Relaxed point defects in CaAs2O6 (P-31m)

Each is one defect in a periodic cell, named by the atoms that it adds and removes. Nearby atoms may have rearranged, and its site needn't be the most stable one. Unless it was free, the lattice is the bulk crystal's, which may come from another functional.

One O vacancy (As24Ca12O71), relaxed in HSE06:
107
Lattice="9.6548 0 -5.1147 -4.8274 8.3613 -5.1147 9.6548 16.7226 -5.1147" pbc="T T T"
O 13.553 23.541 -13.842
As 14.483 22.332 -12.83
As 12.049 23.691 -12.82
O 8.138 14.113 -11.78
O 10.561 15.138 -11.777
O 7.817 16.723 -11.773
O 12.66 16.723 -11.786
O 10.561 18.307 -11.777
O 15.379 18.314 -11.795
O 8.138 19.332 -11.78
O 12.973 19.343 -11.793
O 10.235 20.907 -11.793
O 8.136 22.478 -11.79
Ca 7.201 12.514 -10.252
Ca 9.644 16.723 -10.251
Ca 14.47 16.723 -10.258
Ca 7.201 20.932 -10.252
Ca 12.052 20.915 -10.257
Ca 4.871 16.723 -10.22
O 6.299 10.853 -8.757
O 6.299 22.592 -8.757
O 3.898 9.905 -8.727
O 8.75 9.877 -8.727
O 11.143 10.956 -8.719
O 4.242 12.519 -8.738
O 9.04 12.527 -8.734
O 13.874 12.54 -8.719
O 6.319 14.117 -8.727
O 11.142 14.114 -8.713
O 15.968 14.12 -8.73
O 3.904 15.13 -8.718
O 8.732 15.142 -8.712
O 13.551 15.152 -8.712
O 6.65 16.723 -8.708
O 11.456 16.723 -8.701
O 16.274 16.723 -8.721
O 3.904 18.315 -8.718
O 8.732 18.304 -8.712
O 13.551 18.294 -8.712
O 6.319 19.328 -8.727
O 11.142 19.331 -8.713
O 4.242 20.926 -8.738
O 9.04 20.918 -8.734
As 7.237 7.081 -7.664
As 7.237 9.642 -7.664
As 2.394 9.754 -7.706
As 12.055 9.757 -7.683
As 4.828 11.113 -7.715
As 9.623 11.123 -7.713
As 14.47 11.149 -7.688
As 4.816 13.915 -7.705
As 9.636 13.917 -7.703
As 14.466 13.933 -7.704
As 2.406 15.326 -7.692
As 7.226 15.32 -7.695
As 12.049 15.327 -7.685
As 2.406 18.119 -7.692
As 7.226 18.125 -7.695
As 12.049 18.118 -7.685
As 4.816 19.531 -7.705
As 9.636 19.528 -7.703
O 8.135 2.61 -6.675
O 5.428 4.207 -6.702
O 10.211 4.198 -6.684
O 3.313 5.759 -6.699
O 8.111 5.78 -6.718
O 0.896 6.775 -6.682
O 5.702 6.816 -6.664
O 10.55 6.784 -6.673
O 2.971 8.361 -6.673
O 0.896 9.947 -6.682
O 5.702 9.906 -6.664
O 10.55 9.939 -6.673
O 8.111 10.943 -6.718
O -1.519 10.968 -6.675
O 3.313 10.964 -6.699
O 0.58 12.538 -6.679
O 5.428 12.516 -6.702
O 10.211 12.525 -6.684
O 3.318 14.102 -6.678
O 8.135 14.112 -6.675
O 5.724 15.131 -6.68
O 10.544 15.134 -6.669
O 7.809 16.723 -6.667
O -1.854 8.361 -6.647
O 7.874 8.361 -6.48
Ca 0.052 8.361 -5.153
Ca 9.57 16.723 -5.197
Ca 7.232 4.208 -5.149
Ca 4.804 8.361 -5.121
Ca 2.398 12.53 -5.142
Ca 7.232 12.514 -5.149
O 6.313 2.603 -3.616
O 4.219 4.183 -3.604
O 1.488 5.766 -3.605
O 6.316 5.759 -3.597
O -0.905 6.845 -3.612
O 3.905 6.783 -3.588
O 1.826 8.361 -3.594
O 6.631 8.361 -3.582
O 3.905 9.94 -3.588
O 6.316 10.963 -3.597
As 4.811 2.789 -2.59
As -0.032 5.6 -2.599
As 4.815 5.574 -2.573
As 2.4 6.965 -2.569
O 0.889 1.589 -1.554
